Relaxed structures from a DFT study of these cases:
- tricarbonyl(2,3-dimethylbutadiene)ruthenium adsorbed on bare Co(0001)
- the reaction Ru(dmbd)(CO)3 → Ru(dmbd)(CO)2* + CO* (Ru(dmbd)(CO)3 = tricarbonyl(2,3-dimethylbutadiene)ruthenium) on bare Co(0001)
- the reaction Ru(dmbd)(CO)3 → C9H9O3Ru* + H* (by C-H scission; Ru(dmbd)(CO)3 = tricarbonyl(2,3-dimethylbutadiene)ruthenium) on bare Co(0001)
- the reaction Ru(dmbd)(CO)3 → Ru(CO)3* + dmbd* (Ru(dmbd)(CO)3 = tricarbonyl(2,3-dimethylbutadiene)ruthenium) on bare Co(0001)

They can include metastable forms and reference structures, such as a clean host or a free molecule. Learned potentials proposed many of the starting structures, and made any amorphous part.

A slab (C9Co64H10O3Ru, net moment 113.9 μB), relaxed in r2SCAN+rVV10 with the first 32 atoms held:
87
Lattice="9.8533 0 0 -4.9267 8.5332 0 0 0 27.5" pbc="T T F"
Co 0 1.422 6
Co 2.463 1.422 6
Co 4.927 1.422 6
Co 7.39 1.422 6
Co -1.232 3.556 6
Co 1.232 3.556 6
Co 3.695 3.556 6
Co 6.158 3.556 6
Co -2.463 5.689 6
Co 0 5.689 6
Co 2.463 5.689 6
Co 4.927 5.689 6
Co -3.695 7.822 6
Co -1.232 7.822 6
Co 1.232 7.822 6
Co 3.695 7.822 6
Co 1.232 0.711 8.001
Co 3.695 0.711 8.001
Co 6.158 0.711 8.001
Co 8.622 0.711 8.001
Co 0 2.844 8.001
Co 2.463 2.844 8.001
Co 4.927 2.844 8.001
Co 7.39 2.844 8.001
Co -1.232 4.978 8.001
Co 1.232 4.978 8.001
Co 3.695 4.978 8.001
Co 6.158 4.978 8.001
Co -2.463 7.111 8.001
Co 0 7.111 8.001
Co 2.463 7.111 8.001
Co 4.927 7.111 8.001
Co 1.223 3.555 10.042
Co 3.696 3.555 10.047
Co -2.465 5.697 10.05
Co -0.006 5.687 10.048
Co 4.923 5.687 10.047
Co -0.001 1.413 10.067
Co 2.461 1.41 10.09
Co 4.915 1.418 10.069
Co 7.387 1.446 10.093
Co -1.256 3.553 10.082
Co 6.173 3.552 10.076
Co 2.459 5.693 10.056
Co -3.705 7.833 10.058
Co -1.232 7.838 10.063
Co 1.235 7.83 10.055
Co 3.684 7.825 10.056
Co 1.241 0.712 12.045
Co 6.144 0.677 12.029
Co 8.617 0.665 12.034
Co -0.01 2.862 11.952
Co 2.463 2.875 11.957
Co 4.943 2.867 11.964
Co -1.239 4.998 11.987
Co 1.229 4.98 11.969
Co 3.695 4.98 11.973
Co 6.153 4.996 11.971
Co -2.474 7.112 11.954
Co -0.004 7.093 11.953
Co 2.455 7.104 11.986
Co 4.922 7.097 11.961
Co 3.679 0.706 12.059
Co 7.389 2.887 12.19
C 5.353 0.946 13.683
C -0.475 1.044 13.654
C 7.581 3.246 14.092
O 4.278 0.858 14.222
O 0.597 1.198 14.187
Ru 7.345 1.228 14.273
O -2.14 4.202 14.767
H 2.375 6.894 14.825
C 2.098 7.822 15.32
H 4.684 7.175 15.363
H 1.069 7.861 15.655
C 3.136 8.517 15.995
C 6.448 1.775 16.176
C 4.465 7.857 16.188
H 0.364 0.021 16.294
H 6.247 2.826 16.347
H 5.6 1.124 16.352
C 7.78 1.322 16.426
H -0.059 2.096 16.581
H -1.336 3.238 17.012
C -1.033 2.194 17.06
H 4.405 7.253 17.099
H -0.918 1.924 18.114

A slab (C9Co64H10O3Ru, net moment 113.8 μB), relaxed in r2SCAN+rVV10 with the first 32 atoms held:
87
Lattice="9.8533 0 0 -4.9267 8.5332 0 0 0 27.5" pbc="T T F"
Co 0 1.422 6
Co 2.463 1.422 6
Co 4.927 1.422 6
Co 7.39 1.422 6
Co -1.232 3.556 6
Co 1.232 3.556 6
Co 3.695 3.556 6
Co 6.158 3.556 6
Co -2.463 5.689 6
Co 0 5.689 6
Co 2.463 5.689 6
Co 4.927 5.689 6
Co -3.695 7.822 6
Co -1.232 7.822 6
Co 1.232 7.822 6
Co 3.695 7.822 6
Co 1.232 0.711 8.001
Co 3.695 0.711 8.001
Co 6.158 0.711 8.001
Co 8.622 0.711 8.001
Co 0 2.844 8.001
Co 2.463 2.844 8.001
Co 4.927 2.844 8.001
Co 7.39 2.844 8.001
Co -1.232 4.978 8.001
Co 1.232 4.978 8.001
Co 3.695 4.978 8.001
Co 6.158 4.978 8.001
Co -2.463 7.111 8.001
Co 0 7.111 8.001
Co 2.463 7.111 8.001
Co 4.927 7.111 8.001
Co 2.465 1.432 10.046
Co 4.926 1.423 10.038
Co 3.68 3.563 10.046
Co 6.17 3.562 10.044
Co -2.463 5.709 10.05
Co 2.454 5.699 10.032
Co 4.918 5.713 10.03
Co 3.686 7.846 10.042
Co 7.38 1.44 10.064
Co -0.011 1.455 10.078
Co 1.216 3.542 10.089
Co -1.235 3.555 10.119
Co -0.015 5.681 10.08
Co -3.692 7.835 10.054
Co -1.227 7.807 10.093
Co 1.211 7.812 10.066
Co 4.931 2.837 11.928
Co 3.716 5.006 11.934
Co 6.115 4.994 11.92
Co 1.202 0.739 11.95
Co 3.729 0.706 11.952
Co 6.156 0.672 11.967
Co 8.634 0.731 11.975
Co 2.524 2.807 12.01
Co 7.339 2.815 12.049
Co 1.319 4.996 11.984
Co -2.513 7.147 12.031
Co 2.469 7.121 11.965
Co 4.907 7.141 11.96
Co -1.332 4.976 12.053
Co 0.02 2.927 12.238
Co 0.034 7.064 12.157
C 1.443 3.725 13.555
C -1.102 6.775 13.583
C -1.598 3.913 13.707
O 2.366 3.136 14.106
O 7.397 3.218 14.204
Ru 0.001 5.006 14.209
O -2.063 7.241 14.17
H 2.212 6.698 15.073
C 1.62 5.881 15.473
H 0.512 8.296 15.56
H 2.191 5.019 15.792
C -0.04 3.838 16.031
H -0.753 3.022 16.076
C 0.375 6.221 16.065
H 0.979 3.556 16.264
C -0.532 5.145 16.341
C 0.031 7.658 16.303
H -1.037 7.858 16.295
H -2.39 6.249 16.45
H -2.544 4.497 16.626
C -1.919 5.358 16.863
H 0.426 7.94 17.284
H -1.892 5.461 17.952

A slab (C9Co64H10O3Ru, net moment 114.6 μB), relaxed in r2SCAN+rVV10 with the first 32 atoms held:
87
Lattice="9.8533 0 0 -4.9267 8.5332 0 0 0 27.5" pbc="T T F"
Co 0 1.422 6
Co 2.463 1.422 6
Co 4.927 1.422 6
Co 7.39 1.422 6
Co -1.232 3.556 6
Co 1.232 3.556 6
Co 3.695 3.556 6
Co 6.158 3.556 6
Co -2.463 5.689 6
Co 0 5.689 6
Co 2.463 5.689 6
Co 4.927 5.689 6
Co -3.695 7.822 6
Co -1.232 7.822 6
Co 1.232 7.822 6
Co 3.695 7.822 6
Co 1.232 0.711 8.001
Co 3.695 0.711 8.001
Co 6.158 0.711 8.001
Co 8.622 0.711 8.001
Co 0 2.844 8.001
Co 2.463 2.844 8.001
Co 4.927 2.844 8.001
Co 7.39 2.844 8.001
Co -1.232 4.978 8.001
Co 1.232 4.978 8.001
Co 3.695 4.978 8.001
Co 6.158 4.978 8.001
Co -2.463 7.111 8.001
Co 0 7.111 8.001
Co 2.463 7.111 8.001
Co 4.927 7.111 8.001
Co -0.004 1.426 10.06
Co 2.46 1.425 10.054
Co 4.931 1.423 10.073
Co 7.379 1.42 10.071
Co -1.233 3.556 10.055
Co 1.227 3.558 10.062
Co 3.691 3.558 10.058
Co 6.155 3.561 10.06
Co -2.469 5.69 10.059
Co -0.003 5.699 10.069
Co 2.46 5.69 10.054
Co 4.923 5.691 10.063
Co -3.699 7.825 10.058
Co -1.232 7.819 10.072
Co 1.219 7.83 10.09
Co 3.693 7.824 10.052
Co 1.229 0.714 11.984
Co 3.683 0.72 11.971
Co 6.166 0.725 12.044
Co 8.634 0.713 11.974
Co -0.002 2.847 11.992
Co 2.459 2.847 11.984
Co 4.919 2.859 11.978
Co 7.393 2.856 11.979
Co -1.24 4.97 11.977
Co 1.233 4.97 11.979
Co 3.692 4.98 11.987
Co 6.154 4.981 11.988
Co -2.48 7.11 11.977
Co -0.013 7.103 12.037
Co 2.476 7.102 11.966
Co 4.923 7.112 11.986
H 6.559 0.132 14.029
H 0.517 7.082 14.049
H 1.999 0.18 14.749
H 3.92 2.855 14.709
C 6.255 0.832 14.822
C -0.247 7.147 14.838
H 6.928 1.673 14.943
H -0.821 6.236 14.967
C 4.879 1.019 15.194
C -0.873 8.389 15.202
C 4.377 2.375 15.586
C -2.314 8.423 15.613
H 5.2 3.013 15.908
H -2.649 7.434 15.927
O 3.343 6.215 16.275
H 2.417 0.6 16.415
H 3.626 2.342 16.373
C 2.43 6.894 16.395
Ru 0.884 8.022 16.521
C 6.481 0.732 17.808
C -0.073 7.016 17.831
O 6.878 1.503 18.554
O -0.675 6.41 18.592

A slab (C9Co64H10O3Ru, net moment 113.8 μB), relaxed in r2SCAN+rVV10 with the first 32 atoms held:
87
Lattice="9.8533 0 0 -4.9267 8.5332 0 0 0 27.5" pbc="T T F"
Co 0 1.422 6
Co 2.463 1.422 6
Co 4.927 1.422 6
Co 7.39 1.422 6
Co -1.232 3.556 6
Co 1.232 3.556 6
Co 3.695 3.556 6
Co 6.158 3.556 6
Co -2.463 5.689 6
Co 0 5.689 6
Co 2.463 5.689 6
Co 4.927 5.689 6
Co -3.695 7.822 6
Co -1.232 7.822 6
Co 1.232 7.822 6
Co 3.695 7.822 6
Co 1.232 0.711 8.001
Co 3.695 0.711 8.001
Co 6.158 0.711 8.001
Co 8.622 0.711 8.001
Co 0 2.844 8.001
Co 2.463 2.844 8.001
Co 4.927 2.844 8.001
Co 7.39 2.844 8.001
Co -1.232 4.978 8.001
Co 1.232 4.978 8.001
Co 3.695 4.978 8.001
Co 6.158 4.978 8.001
Co -2.463 7.111 8.001
Co 0 7.111 8.001
Co 2.463 7.111 8.001
Co 4.927 7.111 8.001
Co 4.915 1.427 10.038
Co 1.231 3.561 10.033
Co -2.472 5.689 10.045
Co -0.002 5.69 10.044
Co 4.921 5.686 10.041
Co -1.238 7.828 10.047
Co 0.01 1.412 10.059
Co 2.443 1.428 10.095
Co 7.386 1.442 10.055
Co 6.154 3.542 10.094
Co -1.252 3.551 10.065
Co 3.69 3.562 10.067
Co 2.473 5.7 10.1
Co -3.701 7.84 10.066
Co 1.24 7.815 10.065
Co 3.671 7.818 10.058
Co 6.159 0.704 11.938
Co 8.612 0.714 11.949
Co -0.019 2.847 11.937
Co 4.926 7.123 11.942
Co 3.716 0.711 11.967
Co 2.418 2.862 12.044
Co -1.223 4.994 11.958
Co 1.212 4.957 11.957
Co 6.146 5.003 11.961
Co -2.466 7.1 11.962
Co -0.019 7.12 11.962
Co 1.206 0.694 12.096
Co 4.915 2.803 12.056
Co 7.414 2.84 12.091
Co 3.726 4.995 12.07
Co 2.451 7.135 12.093
C 2.318 2.083 13.709
C 5.65 3.236 13.686
C 3.12 5.476 13.723
O 1.701 1.194 14.245
O 6.757 3.169 14.174
O 2.601 6.428 14.25
Ru 3.681 3.514 14.298
H 5 1.359 15.633
H 1.466 4.639 15.724
C 4.178 2.04 15.832
C 2.212 3.869 15.883
H 3.255 1.551 16.116
H 1.811 2.902 16.164
C 4.522 3.322 16.366
C 3.484 4.295 16.382
H 6.278 4.59 16.482
H 4.641 6.125 16.461
H 6.6 2.862 16.641
H 2.899 6.339 16.667
C 5.891 3.651 16.877
C 3.738 5.683 16.884
H 5.835 3.749 17.966
H 3.871 5.642 17.97

A slab (C9Co64H10O3Ru, net moment 114.6 μB), relaxed in r2SCAN+rVV10 with the first 32 atoms held:
87
Lattice="9.8533 0 0 -4.9267 8.5332 0 0 0 27.5" pbc="T T F"
Co 0 1.422 6
Co 2.463 1.422 6
Co 4.927 1.422 6
Co 7.39 1.422 6
Co -1.232 3.556 6
Co 1.232 3.556 6
Co 3.695 3.556 6
Co 6.158 3.556 6
Co -2.463 5.689 6
Co 0 5.689 6
Co 2.463 5.689 6
Co 4.927 5.689 6
Co -3.695 7.822 6
Co -1.232 7.822 6
Co 1.232 7.822 6
Co 3.695 7.822 6
Co 1.232 0.711 8.001
Co 3.695 0.711 8.001
Co 6.158 0.711 8.001
Co 8.622 0.711 8.001
Co 0 2.844 8.001
Co 2.463 2.844 8.001
Co 4.927 2.844 8.001
Co 7.39 2.844 8.001
Co -1.232 4.978 8.001
Co 1.232 4.978 8.001
Co 3.695 4.978 8.001
Co 6.158 4.978 8.001
Co -2.463 7.111 8.001
Co 0 7.111 8.001
Co 2.463 7.111 8.001
Co 4.927 7.111 8.001
Co 0.003 1.42 10.072
Co 2.45 1.423 10.074
Co 4.921 1.425 10.055
Co 7.385 1.427 10.059
Co -1.238 3.556 10.055
Co 1.227 3.561 10.059
Co 3.691 3.558 10.058
Co 6.155 3.558 10.062
Co -2.469 5.699 10.067
Co -0.002 5.69 10.058
Co 2.459 5.691 10.063
Co 4.922 5.69 10.056
Co -3.692 7.83 10.088
Co -1.238 7.82 10.071
Co 1.228 7.825 10.058
Co 3.689 7.824 10.053
Co 1.215 0.722 12.046
Co 3.7 0.721 11.972
Co 6.155 0.714 11.983
Co 8.602 0.713 11.973
Co 4.925 2.848 11.984
Co 7.385 2.848 11.991
Co -0.01 2.856 11.978
Co 2.464 2.858 11.979
Co -1.23 4.971 11.976
Co 1.23 4.981 11.987
Co 3.692 4.98 11.987
Co 6.152 4.972 11.982
Co -2.454 7.106 12.028
Co 0.01 7.11 11.977
Co 2.461 7.112 11.985
Co 4.909 7.101 11.969
H 0.827 0.072 14.043
H -2.852 7.126 14.085
H 5.348 0.601 14.736
H 3.227 3.026 14.672
C 1.065 0.806 14.827
H 0.318 1.583 14.942
C -2.09 7.273 14.863
H -1.431 6.423 14.997
C 3.349 0.04 15.201
C 2.42 1.124 15.187
C 4.783 0.22 15.597
C 2.804 2.524 15.554
H 1.929 3.098 15.86
H 0.302 7.799 15.88
H 3.551 2.57 16.345
H 4.911 0.927 16.416
O 4.319 6.006 16.371
C 5.154 6.783 16.462
Ru -3.28 8.07 16.545
C 0.864 0.731 17.814
C -2.213 7.202 17.868
O 0.39 1.472 18.547
O -1.54 6.681 18.633

A slab (C9Co64H10O3Ru, net moment 113.9 μB), relaxed in r2SCAN+rVV10 with the first 32 atoms held:
87
Lattice="9.8533 0 0 -4.9267 8.5332 0 0 0 27.5" pbc="T T F"
Co 0 1.422 6
Co 2.463 1.422 6
Co 4.927 1.422 6
Co 7.39 1.422 6
Co -1.232 3.556 6
Co 1.232 3.556 6
Co 3.695 3.556 6
Co 6.158 3.556 6
Co -2.463 5.689 6
Co 0 5.689 6
Co 2.463 5.689 6
Co 4.927 5.689 6
Co -3.695 7.822 6
Co -1.232 7.822 6
Co 1.232 7.822 6
Co 3.695 7.822 6
Co 1.232 0.711 8.001
Co 3.695 0.711 8.001
Co 6.158 0.711 8.001
Co 8.622 0.711 8.001
Co 0 2.844 8.001
Co 2.463 2.844 8.001
Co 4.927 2.844 8.001
Co 7.39 2.844 8.001
Co -1.232 4.978 8.001
Co 1.232 4.978 8.001
Co 3.695 4.978 8.001
Co 6.158 4.978 8.001
Co -2.463 7.111 8.001
Co 0 7.111 8.001
Co 2.463 7.111 8.001
Co 4.927 7.111 8.001
Co 2.472 1.439 10.007
Co 7.377 1.409 10.043
Co -1.236 3.547 10.047
Co 1.214 3.546 10.045
Co 3.692 3.574 10.045
Co -0.005 5.708 10.044
Co 2.461 5.688 10.033
Co -0.017 1.434 10.061
Co 4.897 1.419 10.062
Co 6.142 3.574 10.054
Co -2.481 5.69 10.066
Co 4.93 5.718 10.12
Co -3.695 7.807 10.075
Co -1.241 7.832 10.117
Co 1.222 7.815 10.053
Co 3.72 7.824 10.077
Co 6.125 0.714 11.943
Co 1.276 0.766 11.902
Co 7.345 2.841 11.93
Co 2.467 2.86 11.948
Co -1.206 4.95 11.923
Co 1.246 4.957 11.948
Co 2.506 7.121 11.946
Co 8.558 0.724 12.036
Co 4.887 2.822 11.965
Co 3.664 5.002 11.978
Co 0.056 7.076 12.032
Co -0.035 2.876 12.064
Co 6.14 4.942 12.054
Co -2.424 7.034 12.097
Co 3.649 0.703 12.154
Co 4.966 7.146 12.224
C 0.307 0.895 13.481
C -1.146 7.934 13.544
C -3.607 6.353 13.608
O -0.583 1.663 13.887
O -0.25 7.341 14.135
O 6.137 5.286 14.199
Ru -3.159 8.285 14.205
H 2.657 2.299 15.241
C 2.04 1.47 15.575
H 4.675 1.153 15.824
H 1.041 1.748 15.886
H 4.937 6.859 15.896
C -4.355 7.786 15.936
C 2.715 0.355 16.146
H -0.019 0.121 16.206
H -1.396 6.217 16.35
C -2.976 7.691 16.32
H -0.239 8.031 16.447
C 4.168 0.45 16.486
H -3.019 5.575 16.61
C -2.362 6.417 16.814
H 4.245 0.844 17.505
H -2.209 6.477 17.897

A slab (C9Co64H10O3Ru, net moment 114.6 μB), relaxed in r2SCAN+rVV10 with the first 32 atoms held:
87
Lattice="9.8533 0 0 -4.9267 8.5332 0 0 0 27.5" pbc="T T F"
Co 0 1.422 6
Co 2.463 1.422 6
Co 4.927 1.422 6
Co 7.39 1.422 6
Co -1.232 3.555 6
Co 1.232 3.555 6
Co 3.695 3.555 6
Co 6.158 3.555 6
Co -2.463 5.689 6
Co 0 5.689 6
Co 2.463 5.689 6
Co 4.927 5.689 6
Co -3.695 7.822 6
Co -1.232 7.822 6
Co 1.232 7.822 6
Co 3.695 7.822 6
Co 1.232 0.711 8.001
Co 3.695 0.711 8.001
Co 6.158 0.711 8.001
Co 8.622 0.711 8.001
Co 0 2.844 8.001
Co 2.463 2.844 8.001
Co 4.927 2.844 8.001
Co 7.39 2.844 8.001
Co -1.232 4.978 8.001
Co 1.232 4.978 8.001
Co 3.695 4.978 8.001
Co 6.158 4.978 8.001
Co -2.463 7.111 8.001
Co 0 7.111 8.001
Co 2.463 7.111 8.001
Co 4.927 7.111 8.001
Co 6.155 3.562 10.047
Co 2.459 5.671 10.01
Co 1.197 7.826 10.017
Co 3.743 7.851 10.017
Co 0.019 1.418 10.093
Co 2.452 1.41 10.071
Co 4.931 1.426 10.058
Co 7.398 1.417 10.061
Co -1.231 3.568 10.066
Co 1.222 3.553 10.055
Co 3.703 3.559 10.053
Co -2.454 5.699 10.087
Co -0.007 5.686 10.088
Co 4.92 5.703 10.067
Co -3.684 7.837 10.138
Co -1.235 7.801 10.091
Co 2.504 7.16 11.804
Co 7.356 2.839 11.946
Co 2.49 2.876 11.949
Co 3.726 0.695 11.958
Co 6.169 0.681 12.008
Co 8.622 0.699 12.028
Co -0.021 2.834 11.985
Co 4.923 2.838 11.977
Co 1.23 4.958 12.014
Co 3.648 4.988 12.016
Co 6.143 4.966 11.96
Co -1.256 4.969 12.059
Co -2.526 7.125 12.103
Co 0.031 7.11 12.072
Co 4.9 7.066 12.054
Co 1.306 0.792 12.202
C 0.297 5.546 13.657
C -0.034 1.412 13.771
C -3.74 7.134 13.895
Ru 1.951 6.526 14.007
H 5 7.182 13.975
H 9.017 0.701 14.054
H -0.335 2.428 14.076
C 1.316 1.117 14.246
O -0.705 5.069 14.183
C -3.051 8.336 14.303
H -3.388 6.226 14.385
H 3.943 0.319 14.748
H 1.614 3.202 14.662
H 3.104 2.262 14.757
C 2.032 2.238 14.953
H -1.394 7.153 15.006
C -1.77 8.171 15.076
C 2.997 5.495 15.181
C 1.565 7.835 15.302
O 3.637 4.862 15.901
H 1.901 2.137 16.037
O 6.256 0.096 16.103
H -1.96 8.395 16.132

A slab (C9Co64H10O3Ru, net moment 114.4 μB), relaxed in r2SCAN+rVV10 with the first 32 atoms held:
87
Lattice="9.8533 0 0 -4.9267 8.5332 0 0 0 27.5" pbc="T T F"
Co 0 1.422 6
Co 2.463 1.422 6
Co 4.927 1.422 6
Co 7.39 1.422 6
Co -1.232 3.556 6
Co 1.232 3.556 6
Co 3.695 3.556 6
Co 6.158 3.556 6
Co -2.463 5.689 6
Co 0 5.689 6
Co 2.463 5.689 6
Co 4.927 5.689 6
Co -3.695 7.822 6
Co -1.232 7.822 6
Co 1.232 7.822 6
Co 3.695 7.822 6
Co 1.232 0.711 8.001
Co 3.695 0.711 8.001
Co 6.158 0.711 8.001
Co 8.622 0.711 8.001
Co 0 2.844 8.001
Co 2.463 2.844 8.001
Co 4.927 2.844 8.001
Co 7.39 2.844 8.001
Co -1.232 4.978 8.001
Co 1.232 4.978 8.001
Co 3.695 4.978 8.001
Co 6.158 4.978 8.001
Co -2.463 7.111 8.001
Co 0 7.111 8.001
Co 2.463 7.111 8.001
Co 4.927 7.111 8.001
Co 4.932 1.425 10.049
Co 1.225 3.533 10.028
Co 3.7 3.562 10.049
Co -0.001 5.713 10.041
Co 3.713 7.835 10.03
Co 0.012 1.412 10.086
Co 2.466 1.413 10.059
Co 7.401 1.419 10.06
Co -1.223 3.555 10.054
Co 6.164 3.567 10.059
Co -2.471 5.701 10.085
Co 2.462 5.692 10.061
Co 4.922 5.684 10.065
Co -3.675 7.831 10.109
Co -1.242 7.8 10.104
Co 1.212 7.82 10.052
Co 2.487 2.876 11.946
Co 1.169 4.906 11.937
Co 3.723 0.693 11.96
Co 6.168 0.711 11.973
Co 8.649 0.703 12.016
Co -0.013 2.836 12.02
Co 4.933 2.849 11.965
Co 7.378 2.856 11.966
Co -1.228 4.985 11.959
Co 3.651 4.968 12.028
Co 6.165 4.993 12.009
Co 4.901 7.072 11.965
Co 2.488 7.177 11.951
Co 1.288 0.775 12.082
Co 0.035 7.085 12.076
Co -2.489 7.119 12.168
C 0.192 1.176 13.806
C -3.803 6.8 13.791
H 4.955 7.04 13.818
Ru 1.932 5.939 14.018
H 9.213 0.504 14.074
C 1.549 0.741 14.136
H -0.01 2.185 14.188
C -2.951 7.884 14.206
H 6.21 5.854 14.313
H 2.139 2.769 14.543
H 3.476 1.625 14.666
C 2.408 1.757 14.848
C 0.584 4.959 14.909
C 1.882 7.613 14.903
H -0.902 8.12 14.921
C 3.349 5.181 14.985
H -1.555 6.487 15.033
C -1.803 7.542 15.119
O 6.755 0.067 15.497
O -0.198 4.367 15.517
O 4.188 4.709 15.622
H 2.246 1.688 15.931
H -2.102 7.74 16.157

A slab (C9Co64H10O3Ru, net moment 113.6 μB), relaxed in r2SCAN+rVV10 with the first 32 atoms held:
87
Lattice="9.8533 0 0 -4.9267 8.5332 0 0 0 27.5" pbc="T T F"
Co 0 1.422 6
Co 2.463 1.422 6
Co 4.927 1.422 6
Co 7.39 1.422 6
Co -1.232 3.556 6
Co 1.232 3.556 6
Co 3.695 3.556 6
Co 6.158 3.556 6
Co -2.463 5.689 6
Co 0 5.689 6
Co 2.463 5.689 6
Co 4.927 5.689 6
Co -3.695 7.822 6
Co -1.232 7.822 6
Co 1.232 7.822 6
Co 3.695 7.822 6
Co 1.232 0.711 8.001
Co 3.695 0.711 8.001
Co 6.158 0.711 8.001
Co 8.622 0.711 8.001
Co 0 2.844 8.001
Co 2.463 2.844 8.001
Co 4.927 2.844 8.001
Co 7.39 2.844 8.001
Co -1.232 4.978 8.001
Co 1.232 4.978 8.001
Co 3.695 4.978 8.001
Co 6.158 4.978 8.001
Co -2.463 7.111 8.001
Co 0 7.111 8.001
Co 2.463 7.111 8.001
Co 4.927 7.111 8.001
Co -0.022 1.429 10.014
Co 2.48 1.415 10.023
Co 1.221 3.55 10.04
Co 3.698 3.557 10.047
Co 2.465 5.684 10.044
Co 4.911 1.41 10.071
Co 7.375 1.425 10.063
Co -1.255 3.546 10.054
Co 6.163 3.565 10.086
Co -2.482 5.687 10.066
Co -0.006 5.7 10.051
Co 4.933 5.702 10.103
Co -3.694 7.821 10.068
Co -1.232 7.816 10.103
Co 1.222 7.814 10.071
Co 3.703 7.819 10.065
Co 1.196 0.802 11.903
Co -1.219 4.953 11.933
Co 6.151 0.711 11.966
Co 8.631 0.697 11.974
Co 2.466 2.847 11.958
Co 4.904 2.822 11.973
Co -0.007 2.857 11.958
Co 1.237 4.973 11.954
Co 3.67 4.974 11.972
Co -2.447 7.066 12.046
Co 2.497 7.11 11.96
Co 3.646 0.705 12.079
Co 7.385 2.815 12.104
Co 6.132 4.953 12.056
Co 0.041 7.095 12.068
Co 4.948 7.144 12.118
C -3.716 6.494 13.611
C -1.248 7.985 13.622
C 7.453 2.643 13.833
Ru -3.133 8.352 14.061
O 6.031 5.404 14.166
O -0.263 7.506 14.172
H 1.511 2.81 14.535
C 1.296 1.861 15.015
O 7.497 2.524 14.981
H 3.772 2.706 15.069
H 0.259 1.723 15.293
H 4.528 1.21 15.634
C 2.355 1.227 15.699
C 3.696 1.895 15.795
C -4.074 7.873 15.97
H 4.873 8.467 16.003
H 5.643 6.827 16.217
C -2.798 8.44 16.231
H -0.738 7.911 16.645
H 3.811 2.328 16.793
H -1.903 6.598 16.829
C -1.748 7.668 16.966
H -1.827 7.881 18.037

A slab (C9Co64H10O3Ru, net moment 114.3 μB), relaxed in r2SCAN+rVV10 with the first 32 atoms held:
87
Lattice="9.8533 0 0 -4.9267 8.5332 0 0 0 27.5" pbc="T T F"
Co 0 1.422 6
Co 2.463 1.422 6
Co 4.927 1.422 6
Co 7.39 1.422 6
Co -1.232 3.555 6
Co 1.232 3.555 6
Co 3.695 3.555 6
Co 6.158 3.555 6
Co -2.463 5.689 6
Co 0 5.689 6
Co 2.463 5.689 6
Co 4.927 5.689 6
Co -3.695 7.822 6
Co -1.232 7.822 6
Co 1.232 7.822 6
Co 3.695 7.822 6
Co 1.232 0.711 8.001
Co 3.695 0.711 8.001
Co 6.158 0.711 8.001
Co 8.622 0.711 8.001
Co 0 2.844 8.001
Co 2.463 2.844 8.001
Co 4.927 2.844 8.001
Co 7.39 2.844 8.001
Co -1.232 4.978 8.001
Co 1.232 4.978 8.001
Co 3.695 4.978 8.001
Co 6.158 4.978 8.001
Co -2.463 7.111 8.001
Co 0 7.111 8.001
Co 2.463 7.111 8.001
Co 4.927 7.111 8.001
Co 2.467 1.42 10.03
Co -2.475 5.681 10.043
Co 0.005 5.71 10.045
Co 0 1.447 10.056
Co 4.94 1.415 10.057
Co 7.382 1.415 10.053
Co -1.214 3.545 10.052
Co 1.228 3.55 10.059
Co 3.703 3.569 10.053
Co 6.162 3.567 10.054
Co 2.479 5.693 10.054
Co 4.926 5.709 10.124
Co -3.734 7.81 10.075
Co -1.235 7.814 10.05
Co 1.221 7.834 10.089
Co 3.705 7.822 10.098
Co 1.245 0.692 11.936
Co 3.689 0.73 11.94
Co -1.242 4.969 11.924
Co 1.246 4.965 11.934
Co -2.486 7.119 11.94
Co 8.658 0.759 11.99
Co 2.492 2.846 11.954
Co 4.935 2.801 11.954
Co 7.375 2.848 11.95
Co 3.685 4.967 12.037
Co 6.169 4.967 12.026
Co -0.057 7.085 12.026
Co 2.429 7.085 12.013
Co 6.19 0.696 12.116
Co 0.026 2.889 12.069
Co 4.881 7.104 12.279
C 1.21 7.774 13.593
C -0.716 1.482 13.693
C 5.111 5.621 13.787
H 6.028 4.967 13.879
H 4.236 5.015 14.083
H -2.449 6.841 14.094
O 0.193 7.308 14.101
O -0.066 2.363 14.201
Ru 2.987 8.443 14.212
C 5.29 6.816 14.593
C -3.151 7.288 14.814
H -3.046 8.373 14.77
H 2.715 5.861 14.991
C 7.208 0.999 15.546
C 2.971 6.756 15.546
C 4.302 7.275 15.551
H -2.802 6.969 15.805
O 6.734 1.707 16.321
H 2.378 6.897 16.442
H 0.471 0.36 16.517
C 4.788 8.025 16.768
H 5.392 7.366 17.402
H 3.94 8.37 17.358
